Relaxed structures from a DFT study of Sb on Al's site in Al2O3 (R-3c)

They can include metastable forms and reference structures, such as a clean host or a free molecule. Learned potentials proposed many of the starting structures, and made any amorphous part.

A periodic cell (Al75O114Sb, charge -3, net moment 1 μB), relaxed in HSE06:
190
Lattice="4.7596 10.9917 -4.3321 7.1393 -9.6178 -4.3321 -11.8989 -1.374 -4.3321" pbc="T T T"
Al -0.019 -0.004 -11.103
Al -0.019 -2.736 -10.6
Al -2.377 1.349 -10.59
Al 2.373 1.366 -10.599
O -0.675 1.314 -9.858
O -3.115 -5.393 -9.761
O -0.905 -4.172 -9.831
O -3.094 -2.875 -9.79
O 1.643 -2.861 -9.755
O 4.022 -1.256 -9.751
O -0.713 -1.245 -9.801
O -3.333 -0.002 -9.801
O 1.477 -0.003 -9.763
O 6.189 0.009 -9.735
O 4.018 1.263 -9.748
O -3.103 2.849 -9.748
O 1.654 2.834 -9.745
O -0.928 4.129 -9.747
O -3.143 5.351 -9.732
Al -4.757 -5.492 -8.899
Al -0.002 -5.487 -8.921
Al 2.382 -1.377 -8.9
Al 7.146 -1.367 -8.914
Al -4.759 2.745 -8.897
Al -0.012 2.744 -8.922
Al 4.754 2.738 -8.903
Al -2.452 6.846 -8.899
Al -2.376 -1.365 -8.748
Al -2.38 -4.131 -8.472
Al -4.77 0.007 -8.471
Al 0.021 0.008 -8.489
Al 9.517 0.001 -8.549
Al -4.761 -8.24 -8.416
Al 2.382 -4.115 -8.419
Al 4.759 -0.005 -8.418
Al -2.387 4.115 -8.413
Al 2.37 4.078 -8.427
Al -4.771 8.256 -8.425
O -1.626 0.089 -7.871
O -1.537 -2.733 -7.784
O -3.971 -1.413 -7.786
O -3.82 -9.623 -7.601
O -1.668 -8.351 -7.584
O -6.417 -8.348 -7.59
O -4.036 -6.769 -7.579
O 0.72 -6.749 -7.575
O -6.22 -5.51 -7.585
O -1.465 -5.512 -7.596
O -4.044 -4.262 -7.615
O 0.74 -4.254 -7.594
O 5.502 -4.207 -7.583
O -6.41 -2.633 -7.581
O 3.132 -2.635 -7.593
O 7.869 -2.64 -7.589
O 0.957 -1.382 -7.622
O 5.682 -1.379 -7.592
O 10.445 -1.372 -7.623
O -6.423 -0.099 -7.594
O 3.12 -0.115 -7.578
O 7.867 -0.118 -7.618
O -4.048 1.516 -7.608
O 0.742 1.489 -7.599
O 5.486 1.491 -7.593
O 10.244 1.486 -7.621
O 3.303 2.728 -7.583
O -6.228 2.758 -7.577
O -1.453 2.767 -7.59
O 8.056 2.753 -7.584
O -4.044 4.025 -7.588
O 0.722 4.005 -7.578
O 5.482 4.003 -7.575
O 3.104 5.54 -7.579
O -6.405 5.611 -7.595
O -1.678 5.597 -7.552
O -3.86 6.872 -7.583
O -6.404 8.135 -7.598
O -1.689 8.125 -7.571
O -4.029 9.732 -7.582
O 3.3 -5.463 -7.548
O 0.91 6.832 -7.512
Al -0.038 -2.762 -6.824
Al -4.679 -2.703 -6.783
Al 9.524 -2.726 -6.761
Al -2.36 1.313 -6.791
Al 7.155 1.359 -6.76
Al -7.127 -6.883 -6.727
Al -2.395 -6.871 -6.737
Al 2.371 -6.849 -6.712
Al 4.771 -2.734 -6.728
Al -7.143 1.382 -6.74
Al 2.376 1.357 -6.738
Al -4.774 5.496 -6.733
Al -0.011 5.489 -6.719
Al 4.747 5.476 -6.728
Al -2.384 9.627 -6.731
Al -0.003 -5.505 -6.267
Al 4.78 -5.496 -6.253
Al -7.128 -1.384 -6.272
Al 7.162 -1.359 -6.259
Al 4.763 2.738 -6.261
Al -9.527 2.759 -6.267
Al -0.003 2.769 -6.274
Al -2.384 6.884 -6.257
Al 7.133 6.854 -6.251
Al 2.398 -9.615 -6.219
Al -4.774 -5.455 -6.237
Al 2.358 -1.416 -6.235
Al -4.729 2.742 -6.237
Al 2.371 6.881 -6.234
Sb -2.27 -1.217 -5.486
O 6.355 0.125 -5.496
O 4.017 -9.705 -5.404
O 1.637 -8.137 -5.39
O 6.444 -8.096 -5.374
O -0.918 -6.89 -5.423
O 3.845 -6.857 -5.403
O -3.112 -5.691 -5.406
O 1.654 -5.639 -5.402
O 6.428 -5.596 -5.416
O -5.654 -4.078 -5.411
O -0.722 -4.046 -5.426
O 4.095 -4.027 -5.397
O -3.55 -3.175 -5.388
O 1.647 -2.886 -5.414
O -8.085 -2.738 -5.408
O 6.228 -2.734 -5.417
O -0.194 -1.619 -5.409
O -10.246 -1.478 -5.403
O -5.49 -1.483 -5.422
O 4.035 -1.493 -5.412
O -7.883 0.107 -5.427
O 1.684 0.134 -5.413
O -3.414 0.558 -5.37
O -10.428 1.384 -5.42
O -5.768 1.422 -5.401
O 3.844 1.378 -5.414
O -0.925 1.468 -5.406
O -7.899 2.648 -5.414
O 1.658 2.647 -5.428
O 6.398 2.648 -5.423
O -3.099 2.815 -5.405
O -5.486 4.238 -5.416
O 4.032 4.218 -5.416
O -0.711 4.267 -5.408
O -3.313 5.541 -5.405
O 1.466 5.489 -5.396
O 6.216 5.48 -5.413
O 4.037 6.728 -5.405
O -0.74 6.767 -5.408
O 1.634 8.343 -5.428
O 6.414 8.344 -5.413
O 3.855 9.608 -5.433
Al 4.764 -8.246 -4.577
Al -2.371 -4.211 -4.552
Al 2.467 -4.19 -4.564
Al -9.523 0.004 -4.579
Al 0.001 0.035 -4.571
Al 4.767 -0.006 -4.583
Al 2.384 4.118 -4.575
Al -2.364 4.201 -4.565
Al 4.751 8.246 -4.587
Al -4.883 0.038 -4.522
Al 2.374 -6.895 -4.083
Al -4.818 -2.838 -4.11
Al 0.132 -2.81 -4.098
Al 4.778 -2.743 -4.075
Al -7.182 1.409 -4.096
Al 2.397 1.375 -4.098
Al -2.431 1.491 -4.087
Al 0.018 5.506 -4.088
Al 4.76 5.497 -4.087
O 3.308 -0.007 -3.252
O 3.113 2.865 -3.256
O 3.1 5.379 -3.265
O 3.125 -5.41 -3.246
O 0.961 -4.173 -3.229
O -1.558 -3 -3.21
O 3.139 -2.878 -3.214
O -4.182 -1.269 -3.205
O 0.744 -1.26 -3.196
O -6.28 0.036 -3.244
O -4.069 1.299 -3.168
O 0.773 1.285 -3.248
O -1.644 2.92 -3.23
O 0.924 4.12 -3.249
O -1.416 0.226 -3.092
Al -2.353 -1.354 -2.807
Al 2.385 -1.377 -2.397
Al 0.011 2.744 -2.4
Al -0.006 0.005 -1.893

A periodic cell (Al75O114Sb, charge -2), relaxed in HSE06:
190
Lattice="4.7596 10.9917 -4.3321 7.1393 -9.6178 -4.3321 -11.8989 -1.374 -4.3321" pbc="T T T"
Al -0.021 -0.006 -11.091
Al -0.022 -2.734 -10.591
Al -2.381 1.347 -10.591
Al 2.37 1.366 -10.595
O -3.114 -5.396 -9.756
O -0.905 -4.174 -9.829
O -3.095 -2.878 -9.784
O -0.72 -1.242 -9.784
O -3.325 -0.003 -9.784
O 1.47 0 -9.756
O -0.693 1.302 -9.829
O 1.642 -2.858 -9.75
O 4.021 -1.256 -9.749
O 6.189 0.008 -9.734
O 4.019 1.266 -9.748
O -3.106 2.85 -9.75
O 1.652 2.837 -9.744
O -0.931 4.122 -9.747
O -3.137 5.357 -9.739
Al -4.757 -5.496 -8.903
Al 0.001 -5.484 -8.917
Al 2.379 -1.372 -8.903
Al 7.143 -1.371 -8.912
Al -4.761 2.745 -8.903
Al -0.011 2.743 -8.917
Al 4.756 2.744 -8.906
Al -2.443 6.845 -8.903
Al -2.38 -1.375 -8.734
Al -2.375 -4.133 -8.47
Al -4.771 0.001 -8.47
Al 0.007 0.008 -8.47
Al 9.519 -0.001 -8.536
Al -4.762 -8.246 -8.417
Al 2.379 -4.114 -8.419
Al 4.762 -0.002 -8.417
Al -2.387 4.117 -8.419
Al 2.368 4.068 -8.424
Al -4.771 8.255 -8.418
O -1.524 -2.739 -7.779
O -3.989 -1.433 -7.779
O -1.626 0.049 -7.778
O -3.83 -9.624 -7.596
O -6.418 -8.354 -7.593
O -1.669 -8.35 -7.582
O -4.039 -6.771 -7.577
O 0.721 -6.745 -7.577
O -6.224 -5.512 -7.588
O -1.463 -5.509 -7.59
O 3.304 -5.473 -7.56
O -4.043 -4.266 -7.604
O 0.74 -4.244 -7.585
O 5.499 -4.218 -7.583
O -6.425 -2.642 -7.585
O 3.126 -2.635 -7.588
O 7.87 -2.641 -7.592
O 0.956 -1.369 -7.604
O 5.683 -1.382 -7.593
O 10.444 -1.371 -7.621
O -6.418 -0.101 -7.59
O 3.123 -0.113 -7.577
O 7.87 -0.116 -7.621
O -4.052 1.511 -7.604
O 0.743 1.486 -7.59
O 5.489 1.495 -7.596
O 10.243 1.485 -7.621
O 3.306 2.729 -7.582
O 8.057 2.748 -7.592
O -6.224 2.76 -7.577
O -1.455 2.762 -7.585
O -4.041 4.024 -7.588
O 0.721 3.996 -7.577
O 5.484 4.007 -7.579
O 3.103 5.536 -7.575
O -6.405 5.612 -7.593
O -1.672 5.597 -7.56
O -3.856 6.871 -7.583
O -6.408 8.135 -7.592
O -1.693 8.123 -7.57
O -4.031 9.733 -7.579
O 0.91 6.829 -7.52
Al -4.733 -2.735 -6.802
Al -0.025 -2.732 -6.802
Al 9.525 -2.728 -6.759
Al -2.382 1.344 -6.802
Al 7.154 1.358 -6.759
Al -7.136 -6.887 -6.735
Al -2.393 -6.87 -6.737
Al 2.368 -6.85 -6.719
Al 4.772 -2.738 -6.735
Al -7.133 1.385 -6.737
Al 2.386 1.362 -6.737
Al -4.775 5.501 -6.735
Al -0.011 5.475 -6.719
Al 4.753 5.481 -6.728
Al -2.389 9.63 -6.728
Al -0.009 -5.485 -6.268
Al 4.772 -5.496 -6.255
Al -7.125 -1.373 -6.268
Al 7.163 -1.363 -6.259
Al -0.006 2.734 -6.268
Al 4.771 2.743 -6.263
Al -9.521 2.759 -6.263
Al -2.386 6.88 -6.255
Al 7.133 6.858 -6.255
Al 2.387 -9.616 -6.22
Al -4.779 -5.481 -6.248
Al 2.376 -1.399 -6.248
Al -4.736 2.756 -6.248
Al 2.374 6.874 -6.219
Sb -2.38 -1.375 -5.494
O 6.358 0.122 -5.497
O 4.034 -9.711 -5.438
O 1.64 -8.131 -5.398
O 6.432 -8.113 -5.401
O -0.921 -6.877 -5.42
O 3.84 -6.86 -5.41
O -3.12 -5.679 -5.404
O 1.646 -5.624 -5.408
O 6.421 -5.603 -5.417
O -5.622 -4.065 -5.417
O -0.74 -3.998 -5.422
O 4.068 -4.022 -5.407
O -3.521 -3.128 -5.374
O 1.571 -2.836 -5.417
O -8.073 -2.737 -5.408
O 6.224 -2.742 -5.418
O -10.241 -1.478 -5.398
O -5.472 -1.483 -5.422
O -0.291 -1.486 -5.374
O 4.035 -1.494 -5.415
O -7.874 0.113 -5.421
O 1.718 0.137 -5.404
O -3.328 0.49 -5.374
O -10.431 1.382 -5.416
O -5.738 1.419 -5.404
O -0.927 1.358 -5.422
O 3.856 1.386 -5.412
O -7.888 2.646 -5.412
O 1.656 2.64 -5.421
O 6.404 2.646 -5.424
O -3.089 2.778 -5.417
O -5.483 4.241 -5.415
O -0.713 4.237 -5.408
O 4.033 4.22 -5.416
O -3.311 5.533 -5.407
O 1.462 5.485 -5.398
O 6.216 5.484 -5.417
O 4.037 6.729 -5.401
O -0.74 6.755 -5.41
O 1.633 8.349 -5.438
O 6.419 8.347 -5.41
O 3.852 9.605 -5.438
Al 4.761 -8.249 -4.58
Al 2.432 -4.165 -4.571
Al -9.52 0.005 -4.574
Al 4.769 -0.008 -4.585
Al 2.385 4.12 -4.574
Al -2.369 4.188 -4.571
Al 4.755 8.244 -4.58
Al -2.372 -4.242 -4.518
Al -4.867 0.052 -4.518
Al 0.1 0.066 -4.518
Al 2.376 -6.886 -4.086
Al -4.833 -2.834 -4.088
Al 0.111 -2.77 -4.088
Al 4.767 -2.752 -4.086
Al -7.18 1.411 -4.092
Al 2.432 1.39 -4.092
Al -2.417 1.48 -4.088
Al 0.016 5.5 -4.086
Al 4.76 5.498 -4.085
O 3.117 -5.402 -3.251
O 3.1 5.379 -3.263
O 0.95 -4.155 -3.238
O -1.559 -2.999 -3.199
O 3.128 -2.873 -3.228
O -4.197 -1.273 -3.199
O 0.77 -1.253 -3.188
O -6.276 0.039 -3.243
O 3.318 0 -3.245
O -1.383 0.149 -3.199
O -4.06 1.292 -3.188
O 0.793 1.293 -3.243
O -1.637 2.9 -3.238
O 3.122 2.872 -3.25
O 0.926 4.119 -3.247
Al -2.38 -1.374 -2.755
Al 2.403 -1.374 -2.387
Al 0.016 2.748 -2.396
Al -0.001 -0.008 -1.887

A periodic cell (Al75O114Sb, charge -1, net moment 1 μB), relaxed in HSE06:
190
Lattice="4.7596 10.9917 -4.3321 7.1393 -9.6178 -4.3321 -11.8989 -1.374 -4.3321" pbc="T T T"
Al 0.023 -0.001 -11.054
Al -0.007 -2.754 -10.589
Al -2.372 1.367 -10.571
Al 2.388 1.38 -10.594
Sb 7.14 1.374 -9.968
O 3.909 -1.311 -9.761
O -3.304 -0.006 -9.762
O -3.109 -5.388 -9.749
O -0.929 -4.127 -9.75
O -3.11 -2.867 -9.749
O 1.626 -2.881 -9.743
O -0.726 -1.266 -9.741
O 6.012 -0.362 -9.732
O 1.447 0.012 -9.741
O -0.726 1.268 -9.732
O 4.046 1.262 -9.748
O -3.102 2.861 -9.749
O 1.646 2.862 -9.745
O -0.919 4.122 -9.749
O -3.101 5.38 -9.75
Al -4.756 -5.495 -8.903
Al -0.004 -5.494 -8.905
Al 7.143 -1.481 -8.865
Al -2.381 -1.375 -8.905
Al 2.325 -1.392 -8.906
Al -4.758 2.747 -8.905
Al -0.002 2.75 -8.903
Al 4.665 2.798 -8.865
Al -2.379 6.865 -8.905
Al -4.718 -8.229 -8.423
Al -2.382 -4.119 -8.419
Al 2.372 -4.118 -8.425
Al 4.705 -0.072 -8.422
Al -4.759 0 -8.445
Al -0.011 0.011 -8.418
Al 9.609 -0.012 -8.422
Al -2.381 4.117 -8.419
Al 2.346 4.15 -8.423
Al -4.759 8.234 -8.425
O -3.828 -9.614 -7.575
O -6.377 -8.34 -7.576
O -1.658 -8.347 -7.582
O -4.023 -6.748 -7.578
O 0.707 -6.727 -7.606
O -6.214 -5.498 -7.578
O -1.467 -5.483 -7.578
O 3.309 -5.472 -7.588
O -4.037 -4.235 -7.592
O 0.718 -4.217 -7.592
O 5.487 -4.244 -7.575
O 7.865 -2.673 -7.576
O -6.405 -2.635 -7.589
O -1.651 -2.63 -7.592
O 3.092 -2.641 -7.566
O -3.836 -1.372 -7.601
O 0.909 -1.369 -7.583
O 10.456 -1.394 -7.572
O 7.899 -0.152 -7.583
O -6.409 -0.114 -7.601
O -1.655 -0.108 -7.589
O 3.084 -0.115 -7.572
O -4.033 1.485 -7.601
O 0.729 1.489 -7.578
O 5.439 1.478 -7.583
O -6.218 2.742 -7.589
O -1.453 2.742 -7.592
O 3.273 2.768 -7.576
O 8.081 2.794 -7.583
O -4.036 4.006 -7.592
O 0.717 4.011 -7.578
O -6.408 5.593 -7.583
O -1.657 5.593 -7.578
O 3.101 5.613 -7.575
O -3.846 6.852 -7.592
O 0.918 6.858 -7.582
O -6.398 8.12 -7.566
O -1.667 8.097 -7.606
O -4.055 9.723 -7.588
O 5.671 -1.409 -7.529
O 10.283 1.493 -7.529
O 5.465 4.037 -7.529
Al 2.372 -6.849 -6.797
Al 7.14 1.374 -6.797
Al -2.394 9.6 -6.797
Al -7.13 -6.867 -6.73
Al -2.377 -6.858 -6.736
Al 4.748 -2.768 -6.722
Al 9.518 -2.757 -6.73
Al -4.755 -2.739 -6.743
Al -0.012 -2.741 -6.739
Al -7.133 1.365 -6.743
Al -2.39 1.373 -6.743
Al 2.373 1.38 -6.73
Al -4.76 5.481 -6.739
Al -0.012 5.491 -6.736
Al 4.749 5.515 -6.722
Al -4.763 -5.489 -6.259
Al 0.013 -5.482 -6.252
Al 4.761 -5.506 -6.262
Al -7.121 -1.367 -6.25
Al -2.395 -1.363 -6.25
Al 2.379 -1.365 -6.257
Al -9.511 2.747 -6.259
Al -4.762 2.728 -6.25
Al -0.004 2.741 -6.259
Al -2.398 6.874 -6.252
Al 2.371 6.873 -6.262
Al 7.148 6.866 -6.257
Al 7.13 -1.378 -6.239
Al 4.762 2.757 -6.239
O -3.289 -2.785 -5.469
O -7.906 0.119 -5.469
O -3.083 2.666 -5.469
O 4.447 -9.727 -5.4
O 6.474 -8.109 -5.404
O 1.441 -7.774 -5.4
O 3.83 -6.883 -5.416
O -0.974 -6.827 -5.404
O -3.129 -5.599 -5.41
O 6.415 -5.605 -5.413
O 1.67 -5.478 -5.429
O -5.492 -4.019 -5.422
O -0.725 -4.002 -5.417
O 4.047 -4.007 -5.409
O 6.222 -2.754 -5.4
O -8.056 -2.746 -5.42
O 1.453 -2.716 -5.411
O -10.241 -1.493 -5.417
O -5.476 -1.497 -5.432
O -0.733 -1.483 -5.42
O 4.026 -1.487 -5.409
O -3.105 0.128 -5.432
O 1.651 0.119 -5.418
O 6.408 0.116 -5.43
O -10.423 1.387 -5.41
O -5.697 1.368 -5.432
O -0.912 1.375 -5.422
O 3.833 1.379 -5.417
O -7.874 2.644 -5.422
O 1.649 2.638 -5.417
O 6.417 2.636 -5.43
O -5.489 4.227 -5.42
O -0.726 4.211 -5.41
O 4.024 4.232 -5.4
O -3.311 5.494 -5.417
O 1.458 5.49 -5.413
O 6.219 5.5 -5.409
O -0.739 6.691 -5.404
O 4.026 6.742 -5.409
O 6.442 8.343 -5.411
O 1.644 8.368 -5.416
O 3.941 9.536 -5.429
Al -2.377 -4.116 -4.581
Al 2.392 -4.066 -4.574
Al -9.515 -0.006 -4.581
Al 0.004 0.003 -4.573
Al 4.759 0.001 -4.573
Al -2.386 4.12 -4.581
Al 2.379 4.118 -4.571
Al 4.803 8.205 -4.574
Al 4.851 -8.188 -4.533
Al -4.759 0 -4.435
Al 2.346 -6.787 -4.09
Al -4.753 -2.757 -4.118
Al 0.008 -2.743 -4.093
Al 4.775 -2.744 -4.086
Al -7.15 1.373 -4.118
Al -2.375 1.383 -4.118
Al 2.385 1.374 -4.087
Al -0.008 5.452 -4.09
Al 4.756 5.48 -4.086
O -3.921 -1.346 -3.383
O -6.344 -0.053 -3.383
O -4.013 1.398 -3.383
O -1.633 -2.878 -3.256
O 3.12 -2.851 -3.251
O 0.749 -1.261 -3.26
O -1.419 0.003 -3.274
O 3.308 -0.003 -3.26
O 3.111 2.865 -3.26
O 3.119 -5.362 -3.24
O 0.927 -4.106 -3.233
O 0.745 1.264 -3.246
O -1.639 2.861 -3.249
O 0.927 4.11 -3.246
O 3.106 5.382 -3.245
Al -2.357 -1.378 -2.465
Al 2.393 -1.368 -2.407
Al 0.01 2.739 -2.403
Al 0.006 -0.019 -1.92

A periodic cell (Al75O114Sb, charge +2), relaxed in HSE06:
190
Lattice="4.7596 10.9917 -4.3321 7.1393 -9.6178 -4.3321 -11.8989 -1.374 -4.3321" pbc="T T T"
Al 0.006 0.002 -11.094
Al 0.015 -2.762 -10.604
Al -2.375 1.393 -10.604
Al 2.382 1.374 -10.589
O -3.114 -2.87 -9.757
O -0.717 -1.263 -9.757
O -3.307 0.01 -9.757
O -0.923 4.121 -9.752
O -3.108 5.386 -9.752
O -3.115 -5.384 -9.748
O -0.927 -4.117 -9.738
O 1.653 -2.864 -9.748
O 4.034 -1.264 -9.745
O 1.461 -0.006 -9.748
O 6.219 -0.002 -9.749
O -0.731 1.255 -9.738
O 4.03 1.259 -9.743
O -3.106 2.863 -9.748
O 1.65 2.855 -9.744
Al -2.379 -1.374 -9.08
Al -4.775 -5.501 -8.911
Al 0.006 -5.501 -8.91
Al 2.392 -1.385 -8.911
Al 7.137 -1.377 -8.91
Al 4.761 2.744 -8.901
Al -4.756 2.763 -8.911
Al 0.002 2.755 -8.91
Al -2.397 6.869 -8.902
Al -2.393 -4.169 -8.454
Al -4.794 0.035 -8.454
Al 0.048 0.012 -8.454
Al -4.758 -8.242 -8.42
Al 2.399 -4.133 -8.439
Al 4.757 -0.001 -8.42
Al 9.519 0 -8.426
Al -2.38 4.143 -8.439
Al 2.382 4.098 -8.418
Al -4.76 8.246 -8.422
O -3.839 -9.615 -7.58
O -6.409 -8.355 -7.582
O -1.657 -8.355 -7.577
O -4.03 -6.752 -7.579
O 0.725 -6.763 -7.578
O -6.215 -5.489 -7.583
O -1.456 -5.493 -7.575
O 3.309 -5.503 -7.586
O 0.751 -4.261 -7.592
O -4.028 -4.225 -7.578
O 5.489 -4.232 -7.584
O -6.445 -2.642 -7.592
O -1.603 -2.64 -7.598
O 3.102 -2.639 -7.583
O 7.867 -2.634 -7.586
O -3.863 -1.414 -7.598
O 0.914 -1.377 -7.578
O 5.681 -1.374 -7.582
O 10.441 -1.373 -7.58
O -6.408 -0.115 -7.575
O -1.672 -0.07 -7.598
O 3.104 -0.115 -7.579
O 7.87 -0.112 -7.58
O -4.024 1.479 -7.578
O 0.725 1.485 -7.575
O 5.487 1.482 -7.58
O 10.247 1.484 -7.58
O -6.212 2.744 -7.579
O 3.305 2.741 -7.577
O 8.065 2.748 -7.586
O -1.445 2.78 -7.592
O -4.025 4.005 -7.583
O 0.735 4.009 -7.578
O 5.489 4.005 -7.578
O -6.41 5.606 -7.582
O -1.648 5.616 -7.586
O 3.114 5.597 -7.575
O -3.838 6.869 -7.584
O 0.929 6.868 -7.581
O -6.412 8.129 -7.586
O -1.665 8.135 -7.576
O -4.035 9.731 -7.578
Al -4.871 -2.817 -6.75
Al 0.115 -2.81 -6.75
Al 9.519 -2.754 -6.762
Al 7.134 1.377 -6.762
Al -2.383 1.504 -6.75
Al -7.14 -6.866 -6.748
Al -2.381 -6.875 -6.735
Al 2.378 -6.867 -6.736
Al 4.757 -2.751 -6.748
Al -7.142 1.377 -6.735
Al 2.385 1.375 -6.735
Al -4.755 5.494 -6.748
Al -0.001 5.492 -6.736
Al 4.766 5.483 -6.727
Al -2.393 9.618 -6.727
Al -4.754 -5.518 -6.256
Al -0.001 -5.52 -6.255
Al 4.758 -5.496 -6.256
Al -7.159 -1.362 -6.255
Sb -2.38 -1.374 -6.266
Al 2.397 -1.359 -6.256
Al 7.121 -1.38 -6.272
Al -9.52 2.746 -6.257
Al 4.759 2.749 -6.257
Al -4.781 2.754 -6.256
Al 0.021 2.758 -6.255
Al -2.379 6.868 -6.256
Al 7.141 6.87 -6.256
Al 2.377 -9.615 -6.233
Al 2.379 6.866 -6.233
O 4.033 -9.731 -5.42
O 1.65 -8.132 -5.412
O 6.409 -8.133 -5.417
O -0.925 -6.873 -5.409
O 3.835 -6.871 -5.42
O -3.105 -5.614 -5.41
O 1.648 -5.608 -5.416
O 6.408 -5.61 -5.413
O -5.489 -4.016 -5.413
O -0.723 -3.99 -5.425
O 4.029 -4.011 -5.419
O -3.308 -2.816 -5.402
O -8.06 -2.745 -5.416
O 1.462 -2.746 -5.413
O 6.213 -2.748 -5.416
O -10.246 -1.485 -5.412
O -5.473 -1.501 -5.425
O -0.667 -1.458 -5.402
O 4.031 -1.486 -5.42
O -7.869 0.116 -5.409
O 1.655 0.117 -5.41
O 6.418 0.113 -5.406
O -3.164 0.151 -5.402
O -10.443 1.376 -5.411
O -5.688 1.374 -5.41
O -0.943 1.369 -5.425
O 3.842 1.374 -5.412
O -7.871 2.639 -5.412
O -3.112 2.639 -5.413
O 1.656 2.634 -5.409
O 6.415 2.641 -5.416
O -5.488 4.234 -5.42
O -0.726 4.23 -5.416
O 4.034 4.234 -5.411
O -3.3 5.494 -5.419
O 1.458 5.494 -5.412
O 6.217 5.499 -5.413
O -0.727 6.756 -5.42
O 4.031 6.76 -5.417
O 1.652 8.358 -5.42
O 6.411 8.357 -5.42
O 3.835 9.616 -5.42
Al 4.759 -8.24 -4.578
Al 2.389 -4.137 -4.57
Al -9.523 0.001 -4.569
Al 4.753 -0.003 -4.578
Al -2.372 4.137 -4.57
Al 2.383 4.124 -4.569
Al 4.764 8.242 -4.578
Al -2.347 -4.19 -4.523
Al -4.834 0.005 -4.523
Al 0.043 0.062 -4.523
Al 2.378 -6.872 -4.09
Al 4.741 -2.759 -4.107
Al -7.16 1.384 -4.086
Al 2.399 1.387 -4.086
Al 0.003 5.495 -4.09
Al 4.761 5.493 -4.088
Al -4.795 -2.764 -4.047
Al 0.031 -2.771 -4.047
Al -2.375 1.412 -4.047
O 3.11 -5.385 -3.252
O -1.646 -2.855 -3.269
O 3.1 -2.862 -3.254
O -4.028 -1.269 -3.269
O -1.464 0.001 -3.269
O 0.927 -4.136 -3.244
O 0.727 -1.256 -3.249
O -6.228 0 -3.243
O 3.301 0.005 -3.246
O -4.035 1.257 -3.249
O 0.735 1.272 -3.243
O -1.641 2.87 -3.244
O 3.113 2.865 -3.244
O 0.926 4.125 -3.246
O 3.112 5.384 -3.248
Al -2.38 -1.374 -2.396
Al 2.384 -1.374 -2.404
Al 0.008 2.759 -2.395
Al 0.004 0.001 -1.901
